Relaxed crystal structures

Mg4Ir7Si6 (Im-3m), relaxed in r2SCAN:
{"group": "Im-3m", "cell": {"a": 7.955}, "sites": [["Mg", "8c", 0.25, 0.25, 0.25], ["Ir", "2a", 0, 0, 0], ["Ir", "12d", 0.25, 0, 0.5], ["Si", "12e", 0.3137, 0, 0]]}
